Relaxed surfaces of ScTi2N2 (R-3m)

Miller indices refer to the conventional cell with roughly a = 3.1 Å, c = 21.6 Å. A slab's termination, or an adsorbate's site, needn't be the most stable one. Unless it was free, the lattice is the bulk crystal's, which may come from another functional.

A (0001) slab (2 N, 1 Sc and 2 Ti atoms), relaxed in RPBE:
5
Lattice="3.099 0 0 -1.5495 2.6838 0 0 0 19.8561" pbc="T T F"
Ti 0 0 7.515
N 1.549 0.895 8.5
Sc 0 1.789 9.928
N 0 0 11.356
Ti 1.549 0.895 12.341

A (0001) slab with CO added as an adsorbate (1 C, 6 N, 1 O, 3 Sc and 6 Ti atoms), relaxed in RPBE with the first 9 atoms held:
17
Lattice="0 5.3676 0 -4.6485 2.6838 0 0 0 19.8561" pbc="T T F"
Ti 0 0 6.265
Ti -1.549 2.684 6.265
Ti -3.099 5.368 6.265
N -1.549 0.895 7.25
N -3.099 3.578 7.25
N 0 3.578 7.25
Sc -3.099 1.789 8.678
Sc 0 1.789 8.678
Sc -1.549 4.473 8.678
N -1.56 2.677 10.044
N -4.633 2.688 10.066
N -3.088 5.378 10.066
Ti -1.625 0.961 11.155
Ti -3.079 3.479 11.154
Ti -4.512 6.341 11.193
C -3.186 7.108 12.433
O -2.072 2.385 12.789

A (0001) slab with CO added as an adsorbate (1 C, 6 N, 1 O, 3 Sc and 6 Ti atoms), relaxed in RPBE with the first 9 atoms held:
17
Lattice="0 5.3676 0 -4.6485 2.6838 0 0 0 19.8561" pbc="T T F"
Ti 0 0 6.265
Ti -1.549 2.684 6.265
Ti -3.099 5.368 6.265
N -1.549 0.895 7.25
N -3.099 3.578 7.25
N 0 3.578 7.25
Sc -3.099 1.789 8.678
Sc 0 1.789 8.678
Sc -1.549 4.473 8.678
N 0 0.003 9.904
N -1.558 2.672 10.168
N -3.091 5.356 10.168
Ti -3.188 3.5 11.093
Ti -1.461 6.183 11.092
Ti 0 3.686 11.157
C -0.001 5.141 12.497
O 0 1.086 12.724
